Relaxed surfaces of Hf4Ir7Ge6 (Im-3m)

Miller indices refer to the conventional cell with roughly a = 8.2 Å. A slab's termination, or an adsorbate's site, needn't be the most stable one. Unless it was free, the lattice is the bulk crystal's, which may come from another functional.

A (110) slab (24 Ge, 16 Hf and 28 Ir atoms), relaxed in r2SCAN:
68
Lattice="7.0575 0 0 -2.3525 13.3078 0 0 0 26.5249" pbc="T T F"
Ge 6.324 1.049 7.244
Ge 3.287 5.222 7.631
Hf 3.682 0.268 7.829
Hf 0.856 3.312 7.819
Ir 4.898 3.062 7.905
Ir 1.229 0.763 8.775
Ir 1.271 5.735 9.015
Ir 3.643 12.589 8.956
Ir 3.436 7.304 9.051
Ge 5.46 8.833 9.126
Ge 1.701 10.982 9.07
Ge 6.07 4.722 9.218
Ge 3.089 2.395 9.353
Hf -0.967 11.38 9.959
Hf 5.779 1.823 10.104
Hf 1.086 8.441 10.112
Ir 1.08 3.282 10.437
Ir 3.57 10.012 10.379
Ir 1.191 13.265 10.388
Ir -1.173 6.75 10.481
Hf 3.448 5.128 10.561
Ge 1.424 0.909 11.387
Ge 3.3 12.298 11.392
Ge 0.804 5.623 11.547
Ge 3.797 7.831 11.482
Ir 3.484 2.426 11.816
Ir 5.859 4.151 11.817
Ir -1.15 9.206 11.822
Ir 1.204 10.827 11.799
Ir 7.007 0.008 13.262
Ge 5.542 2.076 13.262
Hf 1.084 3.091 13.262
Ge 3.797 4.451 13.262
Ir 2.448 6.602 13.262
Hf 5.652 6.684 13.262
Ge 0.919 8.716 13.262
Hf 3.603 10.185 13.262
Ge -0.832 11.294 13.262
Hf 1.317 13.268 13.262
Ir 3.484 2.426 14.709
Ir 5.859 4.151 14.708
Ir -1.15 9.206 14.703
Ir 1.204 10.827 14.726
Ge 0.804 5.623 14.978
Ge 3.797 7.831 15.043
Ge 1.424 0.909 15.138
Ge 3.3 12.298 15.132
Hf 3.448 5.128 15.963
Ir -1.173 6.75 16.044
Ir 1.08 3.282 16.088
Ir 3.57 10.012 16.146
Ir 1.191 13.265 16.137
Hf 5.779 1.823 16.42
Hf 1.086 8.441 16.413
Hf -0.967 11.38 16.566
Ge 3.089 2.395 17.172
Ge 6.07 4.722 17.307
Ge 5.46 8.833 17.398
Ir 1.271 5.735 17.51
Ir 3.436 7.304 17.474
Ge 1.701 10.982 17.455
Ir 3.643 12.589 17.569
Ir 1.229 0.763 17.75
Ir 4.898 3.062 18.62
Hf 3.682 0.268 18.696
Hf 0.856 3.312 18.706
Ge 3.287 5.222 18.894
Ge 6.324 1.049 19.281
